Relaxed structures: Ni8Au

The amount of Pd in Ni8Au was varied, by putting it in place of one Ni atom (next to 2 Au and 10 Ni) in cells of 27, 18 and 9 atoms. In each cell the atoms and the lattice relaxed.

Ni8Au (I4/mmm), spin-polarized, relaxed in mBEEF (VASP):
{"group": "I4/mmm", "cell": {"a": 7.561, "c": 3.526}, "sites": [["Au", "2a", 0, 0, 0], ["Ni", "8h", 0.174, 0.174, 0.5], ["Ni", "8i", 0, 0.3403, 0]]}

Ni8Au (I4/mmm), spin-polarized, relaxed in HISS (our DFT code) (doubtful):
{"group": "I4/mmm", "cell": {"a": 7.863, "c": 3.737}, "sites": [["Au", "2a", 0, 0, 0], ["Ni", "8h", 0.1693, 0.1693, 0.5], ["Ni", "8i", 0, 0.3375, 0]]}

Pd substituting for Ni (next to 2 Au and 10 Ni) in Ni8Au (I4/mmm), 4.17% Pd, spin-polarized, relaxed in r2SCAN (our DFT code):
{"group": "Fmm2", "cell": {"a": 10.739, "b": 10.742, "c": 10.804}, "sites": [["Au", "4a", 0, 0, 0.9996], ["Au", "8c", 0, 0.17, 0.4974], ["Ni", "4a", 0, 0, 0.3244], ["Ni", "8c", 0, 0.166, 0.1748], ["Ni", "8c", 0, 0.1701, 0.8276], ["Ni", "8d", 0.1707, 0, 0.1698], ["Ni", "8d", 0.1744, 0, 0.8332], ["Ni", "8d", 0.1748, 0, 0.4982], ["Ni", "16e", 0.1704, 0.1666, 0.3292], ["Ni", "16e", 0.1718, 0.1694, 0.6702], ["Ni", "16e", 0.176, 0.1659, 0.0003], ["Pd", "4a", 0, 0, 0.6751]]}

Pd substituting for Ni (next to 2 Au and 10 Ni) in Ni8Au (I4/mmm), 4.17% Pd, spin-polarized, relaxed in PBEsol (our DFT code):
{"group": "Fmm2", "cell": {"a": 10.653, "b": 10.695, "c": 10.732}, "sites": [["Au", "4a", 0, 0, 0.9996], ["Au", "8c", 0, 0.1699, 0.4976], ["Ni", "4a", 0, 0, 0.3256], ["Ni", "8c", 0, 0.166, 0.1739], ["Ni", "8c", 0, 0.1698, 0.8284], ["Ni", "8d", 0.1707, 0, 0.1698], ["Ni", "8d", 0.1736, 0, 0.4986], ["Ni", "8d", 0.174, 0, 0.8328], ["Ni", "16e", 0.1703, 0.1666, 0.3294], ["Ni", "16e", 0.1716, 0.1691, 0.6701], ["Ni", "16e", 0.1751, 0.166, 0], ["Pd", "4a", 0, 0, 0.6745]]}

Pd substituting for Ni (next to 2 Au and 10 Ni) in Ni8Au (I4/mmm), 6.25% Pd, spin-polarized, relaxed in r2SCAN (our DFT code):
18
Lattice="3.8399 3.8354 -1.7989 -3.8039 3.7997 1.7994 -0.0043 0.0005 7.1877" pbc="T T T"
Pd 2.494 2.493 0.001
Ni -1.319 1.348 1.804
Ni 1.309 1.308 1.84
Ni -1.186 3.759 1.809
Ni 1.226 3.847 1.826
Au 0.011 0.015 3.638
Ni -2.463 2.496 3.596
Ni 2.499 2.506 3.595
Ni 0.007 2.607 3.6
Ni 0.024 5.02 3.629
Ni 2.495 5.164 3.591
Ni 1.226 3.834 5.347
Ni -1.208 3.809 5.395
Ni 1.369 6.285 5.39
Ni -2.47 5.132 7.136
Ni -0.039 2.608 7.178
Ni 0.043 5.025 7.155
Au -3.775 3.83 8.945

Pd substituting for Ni (next to 2 Au and 10 Ni) in Ni8Au (I4/mmm), 6.25% Pd, spin-polarized, relaxed in PBEsol (our DFT code):
18
Lattice="3.8072 3.8056 -1.7869 -3.7674 3.7663 1.7881 0.0048 0.001 7.1602" pbc="T T T"
Ni -1.299 1.32 1.794
Ni 1.294 1.303 1.839
Ni -1.178 3.731 1.795
Ni 1.211 3.815 1.824
Pd -1.285 6.246 1.789
Au 0.012 0.011 3.624
Ni -2.436 2.47 3.579
Ni 2.485 2.483 3.583
Ni 0.014 2.581 3.589
Ni 0.03 4.985 3.613
Ni 2.484 5.13 3.579
Ni 1.231 3.8 5.337
Ni -1.182 3.78 5.366
Ni 1.359 6.246 5.373
Au 0.037 0.033 7.118
Ni 0.059 4.984 7.129
Ni -2.439 5.078 7.112
Ni -0.029 2.59 7.152

Pd substituting for Ni (next to 2 Au and 10 Ni) in Ni8Au (I4/mmm), 12.5% Pd, spin-polarized, relaxed in r2SCAN (our DFT code):
9
Lattice="0 0 -3.6351 -3.8694 -3.8694 -1.8175 -3.8072 3.8072 -1.8175" pbc="T T T"
Ni -6.322 -1.398 -5.453
Ni -3.899 -1.245 -5.453
Ni -2.554 -2.554 -3.635
Ni -5.206 -2.515 -3.635
Ni -5.052 -0.092 -3.635
Ni -2.637 0.012 -3.635
Au -3.824 -3.824 -1.818
Pd -1.35 -1.35 -1.818
Ni -3.795 1.17 -1.818

Pd substituting for Ni (next to 2 Au and 10 Ni) in Ni8Au (I4/mmm), 12.5% Pd, spin-polarized, relaxed in PBEsol (our DFT code):
9
Lattice="0 0 -3.6168 -3.8465 -3.8465 -1.8084 -3.7719 3.7719 -1.8084" pbc="T T T"
Ni -6.286 -1.387 -5.425
Ni -3.869 -1.241 -5.425
Ni -5.159 -2.514 -3.617
Ni -2.545 -2.545 -3.617
Ni -5.013 -0.097 -3.617
Ni -2.617 0.008 -3.617
Au -3.804 -3.804 -1.808
Pd -1.337 -1.337 -1.808
Ni -3.764 1.155 -1.808

Pd substituting for Ni (next to 2 Au and 10 Ni) in Ni8Au (I4/mmm), 12.5% Pd, spin-polarized, relaxed in mBEEF (VASP):
9
Lattice="0 0 -3.6121 -3.8498 -3.8498 -1.8061 -3.805 3.805 -1.8061" pbc="T T T"
Ni -6.318 -1.376 -5.418
Ni -3.885 -1.224 -5.418
Ni -2.551 -2.551 -3.612
Ni -5.181 -2.513 -3.612
Ni -5.029 -0.08 -3.612
Ni -2.627 0.026 -3.612
Au -3.805 -3.805 -1.806
Pd -1.339 -1.339 -1.806
Ni -3.779 1.178 -1.806
